Relaxed point defects in Ba3Zr2O7 (I4/mmm)

Each is one defect in a periodic cell, named by the atoms that it adds and removes. Nearby atoms may have rearranged, and its site needn't be the most stable one. Unless it was free, the lattice is the bulk crystal's, which may come from another functional.

One interstitial H atom (Ba12HO28Zr8), relaxed in r2SCAN with the lattice free:
49
Lattice="-2.0844 2.1093 10.9321 -6.3374 -2.1073 -10.9486 -2.0824 -6.3371 10.9342" pbc="T T T"
Ba -6.378 -2.107 -7.029
H -5.495 -2.093 -4.461
O -6.446 -2.08 -4.31
O -4.241 -2.093 -2.316
O -6.305 -4.192 -2.139
Zr -6.311 -2.097 -1.966
O -6.338 -6.292 0.013
O -6.223 -2.124 0.023
O -2.197 -2.084 -0.012
O -8.422 -2.09 2.031
O -8.424 -6.32 2.127
Zr -2.118 -2.104 2.128
O -6.324 0.013 2.089
O -2.111 0.016 2.118
Zr -6.315 -6.316 2.154
O -6.319 -4.203 2.152
Zr -6.312 -2.099 2.194
O -4.217 -2.101 2.177
Ba -8.432 -4.201 4.073
Ba -4.179 -4.223 4.058
Ba -4.215 0.03 4.086
O -6.289 -6.353 4.249
O -2.051 -2.124 4.225
O -6.382 -2.054 4.261
O -8.325 -4.232 6.727
O -4.223 -4.199 6.732
O -4.073 -0.007 6.708
Ba -6.219 -6.179 6.913
Ba -6.218 -2.235 6.921
Ba -2.097 -2.111 6.903
O -8.392 -6.336 8.839
O -4.178 -6.321 8.832
Zr -8.393 -4.208 8.83
O -2.072 -4.209 8.824
Zr -4.196 0.013 8.793
O -6.28 -4.208 8.888
Zr -4.163 -4.209 8.863
O -4.183 -2.099 8.855
O -2.061 0.015 8.855
Ba -6.275 -6.292 10.984
Ba -2.099 -6.303 10.957
O -4.152 -4.224 10.957
Ba -6.276 -2.129 10.976
Ba -2.097 -2.118 10.984
O -6.294 -4.204 13.022
O -4.194 -2.1 13.021
Zr -4.193 -4.203 13.092
O -4.212 -4.182 15.178
Ba -4.176 -4.195 17.844

One interstitial Li atom (Ba27LiO63Zr18), relaxed in r2SCAN with the lattice free:
109
Lattice="-12.6836 0 0 0 -12.6235 0 19.0254 18.9353 10.9001" pbc="T T T"
O -6.341 -8.412 1.961
O -2.091 -8.412 2.09
O 2.093 -8.412 2.09
O -8.467 -6.305 2.087
Zr -6.341 -6.31 2.104
O -4.215 -6.305 2.087
Zr -2.098 -6.287 2.141
O 0.001 -6.29 2.11
Zr 2.1 -6.287 2.141
O -6.341 -4.216 2.058
O -2.111 -4.201 2.084
O 2.112 -4.201 2.084
O -8.455 -2.1 2.083
Zr -6.341 -2.1 2.097
O -4.227 -2.1 2.083
Zr -2.112 -2.1 2.109
O 0.001 -2.1 2.097
Zr 2.114 -2.1 2.109
O -6.341 0.015 2.058
O -2.111 0.001 2.084
O 2.112 0.001 2.084
O -8.467 2.104 2.087
Zr -6.341 2.11 2.104
O -4.215 2.104 2.087
Zr -2.098 2.086 2.141
O 0.001 2.089 2.11
Zr 2.1 2.086 2.141
Ba -4.225 -4.193 4.026
Ba 4.227 -4.193 4.026
Ba -4.225 -0.007 4.026
Ba 4.227 -0.007 4.026
Ba -4.232 4.211 4.023
Ba 0.001 4.211 4.044
Ba 4.233 4.211 4.023
Ba 0.001 -4.179 4.05
Ba 0.001 -0.022 4.05
O -2.123 -2.1 4.204
O 2.125 -2.1 4.204
O 6.343 -2.1 4.19
O -2.106 2.1 4.215
O 2.107 2.1 4.215
O 6.343 2.18 4.182
O 6.343 6.243 4.182
O -2.106 6.323 4.215
O 2.107 6.323 4.215
O 0.001 -0.068 6.693
O 4.236 0.011 6.66
O 8.449 0.011 6.66
O 0.001 4.211 6.685
O 4.219 4.211 6.671
O 8.467 4.211 6.671
O 4.236 8.412 6.66
O 8.449 8.412 6.66
O 0.001 8.491 6.693
Ba 2.116 2.118 6.849
Ba 6.343 2.133 6.825
Ba 10.569 2.118 6.849
Ba 2.116 6.304 6.849
Ba 6.343 6.29 6.825
Ba 10.569 6.304 6.849
Ba 6.343 10.523 6.831
Ba 2.11 10.523 6.852
Ba 10.575 10.523 6.852
Zr 4.244 8.398 8.734
Zr 8.441 8.398 8.734
Zr 4.244 12.649 8.734
Zr 8.441 12.649 8.734
Zr 4.23 4.211 8.766
O 6.343 4.211 8.778
Zr 8.456 4.211 8.766
O 10.571 4.211 8.792
Zr 12.684 4.211 8.778
O 14.798 4.211 8.792
O 4.231 6.312 8.791
O 8.454 6.312 8.791
O 12.684 6.327 8.817
O 6.343 8.401 8.765
O 10.559 8.416 8.788
Zr 12.684 8.422 8.771
O 14.81 8.416 8.788
O 4.251 10.523 8.785
O 8.434 10.523 8.785
O 6.343 12.646 8.765
O 10.559 12.63 8.788
Zr 12.684 12.625 8.771
O 14.81 12.63 8.788
O 4.231 14.734 8.791
O 8.454 14.734 8.791
O 12.684 14.72 8.817
O 12.684 10.523 8.914
Ba 6.343 6.317 10.888
Ba 10.556 6.318 10.888
Ba 14.813 6.318 10.888
O 8.429 8.444 10.888
O 16.94 8.444 10.888
O 12.684 8.545 10.888
Ba 6.343 10.523 10.888
Ba 10.171 10.523 10.888
Li 12.684 10.523 10.888
Ba 15.198 10.523 10.888
O 12.684 12.501 10.888
O 8.429 12.603 10.888
O 16.94 12.603 10.888
Ba 6.343 14.73 10.888
Ba 10.556 14.729 10.888
Ba 14.813 14.729 10.888
O 8.456 16.835 10.888
O 12.684 16.835 10.888
O 16.913 16.835 10.888

One interstitial F atom (Ba27FO63Zr18, net moment 1 μB), relaxed in r2SCAN with the lattice free:
109
Lattice="-12.6351 0 0 0 -12.6194 0.0239 18.9526 18.9084 10.9151" pbc="T T T"
Ba -8.44 -12.613 0.023
Ba -4.193 -12.613 0.023
O -10.507 -10.522 0.023
O -2.125 -10.522 0.023
Ba -8.461 -8.435 0.035
Ba -4.172 -8.435 0.035
Ba 0.001 -8.405 0.022
O -10.535 -6.311 0.017
O -2.098 -6.311 0.017
Ba -8.456 -4.19 0.025
Ba -4.177 -4.19 0.025
Ba 0.001 -4.204 0.027
O -10.58 -2.093 0.007
O -2.053 -2.093 0.007
Ba 0.001 0.001 0.013
O -8.404 -2.091 1.964
O -4.229 -2.091 1.964
O -6.316 -0.005 2.003
O -6.316 -8.411 2.112
O -2.121 -8.409 2.118
O 2.123 -8.409 2.118
O -8.418 -6.31 2.106
O -4.215 -6.31 2.106
O 0.001 -6.327 2.132
O -2.097 -4.203 2.104
O 2.099 -4.203 2.104
Zr -6.316 -2.115 2.088
O -2.083 0.008 2.124
O 2.085 0.008 2.124
O -8.422 2.102 2.095
Zr -6.316 2.104 2.104
O -4.21 2.102 2.095
Zr -2.107 2.111 2.128
O 0.001 2.135 2.077
Zr 2.109 2.111 2.128
Zr -6.316 -6.314 2.179
Zr -2.102 -6.301 2.154
Zr 2.104 -6.301 2.154
O -6.316 -4.221 2.167
Zr -2.12 -2.098 2.155
Zr 2.122 -2.098 2.155
O 0.001 -2.091 2.259
Ba -4.218 -4.194 4.077
Ba 4.221 -4.194 4.077
Ba -4.235 -0.021 4.06
Ba 4.237 -0.021 4.06
Ba 0.001 0.078 4.062
Ba -4.216 4.201 4.065
Ba 0.001 4.216 4.072
Ba 4.219 4.201 4.065
Ba 0.001 -4.174 4.159
O -2.448 -2.129 4.178
O 2.45 -2.129 4.178
O 6.319 -2.061 4.181
O -2.093 2.124 4.217
O 2.095 2.124 4.217
O 6.319 2.09 4.198
O -2.128 6.312 4.213
O 2.13 6.312 4.213
O 6.319 6.254 4.219
F 0.001 -1.937 5.588
O 4.217 -0.021 6.736
O 8.421 -0.021 6.736
O 4.235 4.167 6.724
O 8.403 4.167 6.724
O 0.001 4.263 6.728
O 4.238 8.407 6.718
O 8.4 8.407 6.718
O 0.001 0.468 6.798
O 0.001 8.047 6.762
Ba 2.2 10.481 6.826
Ba 10.438 10.481 6.826
Ba 2.175 2.129 6.877
Ba 6.319 2.087 6.875
Ba 10.462 2.129 6.877
Ba 2.105 6.289 6.861
Ba 6.319 6.285 6.872
Ba 10.532 6.289 6.861
Ba 6.319 10.504 6.859
O 12.636 10.504 8.659
O 12.636 14.66 8.682
Zr 4.223 4.192 8.826
O 6.319 4.187 8.826
Zr 8.414 4.192 8.826
O 10.526 4.177 8.839
Zr 12.636 4.217 8.808
O 14.747 4.177 8.839
O 4.211 6.289 8.832
O 8.427 6.289 8.832
Zr 4.22 8.391 8.811
Zr 8.417 8.391 8.811
O 10.527 8.409 8.819
Zr 12.636 8.381 8.788
O 14.745 8.409 8.819
O 4.256 10.494 8.847
O 8.382 10.494 8.847
Zr 4.217 12.6 8.811
O 6.319 12.615 8.821
Zr 8.421 12.6 8.811
O 10.534 12.559 8.824
O 14.738 12.559 8.824
O 4.21 14.702 8.836
O 8.428 14.702 8.836
O 6.319 8.367 8.852
Zr 12.636 12.555 8.897
O 12.636 6.265 9.002
O 12.636 8.476 10.919
O 12.636 12.628 10.92
O 12.636 16.602 10.87

One interstitial Zn atom (Ba27O63ZnZr18), relaxed in r2SCAN with the lattice free:
109
Lattice="-12.6621 0 0 0 -12.6621 0 18.9931 18.9932 10.892" pbc="T T T"
Ba 0 -4.217 0
O -10.475 -2.113 0.038
O -2.187 -2.113 0.038
Ba 0 -0.009 0
O 0 -2.113 1.91
O -6.331 -8.444 2.03
O -2.152 -8.444 2.042
O 2.152 -8.444 2.042
O 0 -6.386 2.027
O 0 2.161 2.027
Zr -2.137 -6.354 2.088
Zr 2.138 -6.354 2.088
O -8.431 -6.33 2.086
Zr -6.331 -6.335 2.086
O -4.231 -6.33 2.086
O -6.331 -4.216 2.098
O -2.106 -4.223 2.146
O 2.106 -4.223 2.146
Zr -2.064 -2.113 2.134
Zr 2.064 -2.113 2.134
O -6.331 -0.009 2.098
O -2.106 -0.002 2.146
O 2.106 -0.002 2.146
O -8.431 2.105 2.086
Zr -6.331 2.11 2.086
O -4.231 2.105 2.086
Zr -2.137 2.129 2.088
Zr 2.138 2.129 2.088
Zr -6.331 -2.113 2.16
O -8.474 -2.113 2.256
O -4.188 -2.113 2.256
Ba 0 -4.507 3.925
Ba 0 0.281 3.925
Ba -4.257 -4.278 4.033
Ba 4.257 -4.278 4.033
Ba -4.257 0.053 4.033
Ba 4.257 0.053 4.033
Ba -4.229 4.218 4.032
Ba 0 4.218 4.023
Ba 4.229 4.218 4.032
O 6.331 -2.113 4.237
O 6.331 2.106 4.187
O -2.095 2.155 4.195
O 2.096 2.155 4.195
O -2.095 6.281 4.195
O 2.096 6.281 4.195
O 6.331 6.331 4.187
O -1.668 -2.113 4.31
O 1.668 -2.113 4.31
Zn 0 -2.113 5.44
O 0 -0.445 6.57
O 0 4.218 6.643
O 0 8.882 6.57
O 4.268 -0.017 6.685
O 8.394 -0.017 6.685
O 4.218 4.218 6.693
O 8.444 4.218 6.693
O 4.268 8.454 6.685
O 8.394 8.454 6.685
Ba 2.165 2.145 6.846
Ba 6.331 2.116 6.848
Ba 10.497 2.145 6.846
Ba 2.165 6.292 6.846
Ba 6.331 6.32 6.848
Ba 10.497 6.292 6.846
Ba 6.331 10.55 6.857
Ba 2.394 10.55 6.955
Ba 10.268 10.55 6.955
O 12.662 6.362 8.623
O 12.662 14.737 8.623
Zr 12.662 4.218 8.72
O 10.551 8.444 8.734
O 14.773 8.444 8.734
Zr 12.662 8.486 8.745
Zr 12.662 12.614 8.745
O 10.551 12.655 8.734
O 14.773 12.655 8.734
Zr 4.223 4.218 8.794
Zr 8.44 4.218 8.794
O 10.558 4.218 8.782
O 14.766 4.218 8.782
O 4.218 6.318 8.793
O 8.444 6.318 8.793
Zr 4.242 8.412 8.792
O 6.331 8.397 8.838
Zr 8.421 8.412 8.792
Zr 4.242 12.687 8.792
O 6.331 12.702 8.838
Zr 8.421 12.687 8.792
O 4.218 14.781 8.793
O 8.444 14.781 8.793
O 6.331 4.218 8.85
O 4.273 10.55 8.853
O 8.389 10.55 8.853
O 12.662 10.55 8.969
O 12.662 8.363 10.842
O 12.662 12.736 10.842
O 8.491 8.39 10.886
O 16.834 8.39 10.886
Ba 6.331 10.55 10.886
Ba 10.558 10.55 10.88
Ba 14.766 10.55 10.88
O 8.491 12.709 10.886
O 16.834 12.709 10.886
Ba 10.564 14.782 10.886
Ba 14.761 14.782 10.886
O 12.662 16.881 10.886
Ba 10.564 18.979 10.886
Ba 14.761 18.979 10.886

One interstitial Ni atom (Ba27NiO63Zr18), relaxed in r2SCAN with the lattice free:
109
Lattice="-12.6574 0 0 0 -12.5918 0 18.9861 18.8877 10.9611" pbc="T T T"
O -6.333 -10.617 0.003
O -10.537 -10.471 0.015
O -2.129 -10.471 0.015
Ba -8.474 -8.386 0.005
Ba -4.191 -8.386 0.005
Ba -0.004 -8.386 0.024
O -10.537 -6.301 0.015
O -2.129 -6.301 0.015
O -6.333 -6.154 0.003
Ba -0.004 -4.177 0.022
Ba -0.004 -0.003 0.022
O -6.333 -8.386 2.02
O -8.426 -2.09 2.007
O -4.239 -2.09 2.007
O -2.112 -8.386 2.148
O 2.104 -8.386 2.148
O -8.443 -6.289 2.117
Zr -6.333 -6.291 2.109
O -4.223 -6.289 2.117
O -0.004 -6.292 2.102
O -6.333 -4.186 2.14
O -2.114 -4.188 2.088
O 2.106 -4.188 2.088
Zr -6.333 -2.09 2.106
Zr -2.137 -2.09 2.108
Zr 2.128 -2.09 2.108
O -6.333 0.006 2.14
O -2.114 0.008 2.088
O 2.106 0.008 2.088
O -8.443 2.109 2.117
Zr -6.333 2.112 2.109
O -4.223 2.109 2.117
O -0.004 2.113 2.102
Zr -2.107 -6.28 2.155
Zr 2.099 -6.28 2.155
O -0.004 -2.09 2.192
Zr -2.107 2.101 2.155
Zr 2.099 2.101 2.155
Ba -4.252 -4.202 4.041
Ba 4.244 -4.202 4.041
Ba -4.252 0.023 4.041
Ba 4.244 0.023 4.041
Ba -0.004 -4.112 4.114
Ba -0.004 -0.067 4.114
Ba -4.238 4.206 4.076
Ba -0.004 4.206 4.086
Ba 4.23 4.206 4.076
O -2.317 -2.09 4.164
O 2.309 -2.09 4.164
O 6.325 -2.09 4.21
O -2.109 2.072 4.24
O 2.101 2.072 4.24
O 6.325 2.152 4.212
O -2.109 6.34 4.24
O 2.101 6.34 4.24
O 6.325 6.26 4.212
O -0.004 -0.151 6.728
O 4.288 0.03 6.75
O 8.362 0.03 6.75
O -0.004 4.206 6.709
O 4.173 4.206 6.728
O 8.476 4.206 6.728
O 4.288 8.382 6.75
O 8.362 8.382 6.75
O -0.004 8.563 6.728
Ba 2.55 10.502 6.752
Ba 10.099 10.502 6.752
Ba 2.122 2.103 6.895
Ba 6.325 2.089 6.88
Ba 10.527 2.103 6.895
Ba 2.122 6.309 6.895
Ba 6.325 6.323 6.88
Ba 10.527 6.309 6.895
Ni -0.004 10.502 6.904
Ba 6.325 10.502 6.906
Zr 4.218 4.206 8.823
O 6.325 4.206 8.8
Zr 8.431 4.206 8.823
Zr 12.653 4.206 8.8
O 12.653 6.323 8.76
O 10.53 8.425 8.839
O 14.777 8.425 8.839
Zr 12.653 8.456 8.841
Zr 12.653 12.548 8.841
O 10.53 12.579 8.839
O 14.777 12.579 8.839
O 12.653 14.681 8.76
O 10.545 4.206 8.852
O 14.762 4.206 8.852
O 4.199 6.301 8.865
O 8.45 6.301 8.865
O 6.325 8.345 8.913
Zr 4.23 8.386 8.874
Zr 8.42 8.386 8.874
O 4.308 10.502 8.868
O 8.342 10.502 8.868
Zr 4.23 12.619 8.874
Zr 8.42 12.619 8.874
O 6.325 12.659 8.913
O 4.199 14.704 8.865
O 8.45 14.704 8.865
O 12.653 10.502 9.171
Ba 10.56 6.306 10.946
Ba 14.746 6.306 10.946
Ba 10.56 14.699 10.946
Ba 14.746 14.699 10.946
O 8.382 16.798 10.944
O 12.653 16.798 10.925
O 16.924 16.798 10.944

One interstitial B atom (BBa27O63Zr18, net moment 1 μB), relaxed in r2SCAN with the lattice free:
109
Lattice="-12.6238 0 0.0337 0 -12.6209 0 18.9063 18.9314 10.9641" pbc="T T T"
Ba -12.599 -8.402 0.033
Ba -8.405 -8.426 0.046
Ba -4.149 -8.447 0.04
O -10.496 -6.312 0.038
Ba -12.599 -4.223 0.033
Ba -8.405 -4.199 0.046
Ba -4.149 -4.178 0.04
Ba -4.184 -0.002 0.017
O -6.335 -6.312 0.106
O -2.076 -8.403 2.03
O -2.076 -4.222 2.03
O 2.2 -0.002 2.028
O 2.142 -8.409 2.089
Zr -2.08 -6.312 2.137
O 0.024 -6.312 2.118
Zr 2.127 -6.312 2.141
O 2.142 -4.216 2.089
O -8.374 -2.128 2.114
O -4.182 -2.101 2.089
Zr -2.085 -2.126 2.14
O 0.035 -2.111 2.086
Zr 2.163 -2.129 2.103
O -6.293 -0.002 2.109
O -8.374 2.124 2.114
O -4.182 2.097 2.089
Zr -2.085 2.122 2.14
O 0.035 2.107 2.086
Zr 2.163 2.125 2.103
O -6.277 -8.414 2.173
O -8.394 -6.313 2.18
Zr -6.29 -6.313 2.241
O -4.189 -6.312 2.161
O -6.277 -4.211 2.173
Zr -6.273 -2.102 2.165
O -2.082 -0.002 2.172
Zr -6.273 2.098 2.165
Ba 0.148 -0.002 3.786
Ba -4.173 -4.206 4.11
Ba 0.01 -4.203 4.097
Ba 4.221 -4.2 4.094
Ba 4.236 -0.002 4.085
Ba -4.173 4.202 4.11
Ba 0.01 4.199 4.097
Ba 4.221 4.196 4.094
O -2.164 -2.32 4.191
O 2.177 -2.131 4.189
O 6.348 -2.079 4.221
Ba -4.105 -0.002 4.16
O 2.177 2.127 4.189
O 6.348 2.075 4.222
O -2.164 2.316 4.191
O -2.065 6.308 4.235
O 2.114 6.308 4.239
O 6.309 6.308 4.273
O -1.204 -0.002 5.913
B -0.103 -0.002 6.59
O 4.22 -0.002 6.781
O 8.269 -0.002 6.78
O -0.021 4.224 6.78
O 4.189 4.189 6.762
O 8.404 4.223 6.762
O -0.021 8.393 6.78
O 4.189 8.427 6.762
O 8.404 8.394 6.762
Ba 2.165 2.122 6.91
Ba 6.308 2.076 6.909
Ba 10.408 2.227 6.901
Ba 2.089 6.308 6.914
Ba 6.31 6.308 6.908
Ba 10.529 6.308 6.897
Ba 10.408 10.39 6.901
Ba 2.165 10.495 6.91
Ba 6.308 10.541 6.909
Zr 12.622 4.199 8.847
Zr 12.622 8.417 8.847
O 12.616 10.537 8.836
O 12.616 14.701 8.836
Zr 4.2 4.208 8.864
O 6.3 4.213 8.888
Zr 8.397 4.214 8.868
O 10.51 4.225 8.877
O 14.719 4.203 8.856
O 4.202 6.308 8.865
O 8.389 6.308 8.905
O 12.628 6.308 8.88
Zr 4.2 8.409 8.864
O 6.3 8.404 8.888
Zr 8.397 8.403 8.868
O 10.51 8.392 8.877
O 14.719 8.413 8.856
O 4.198 10.513 8.892
O 8.402 10.51 8.868
Zr 4.208 12.619 8.888
O 6.296 12.619 8.946
Zr 8.423 12.619 8.863
O 10.513 12.619 8.908
O 14.71 12.619 8.899
O 4.198 14.725 8.892
O 8.402 14.728 8.868
Zr 12.636 12.619 9.049
Ba 6.294 6.308 10.963
Ba 10.535 6.308 10.984
O 8.419 8.444 10.979
O 12.62 8.446 10.975
O 16.813 8.389 10.956
O 16.802 12.619 10.967
O 8.419 16.794 10.979
O 12.62 16.792 10.975
O 16.813 16.849 10.957
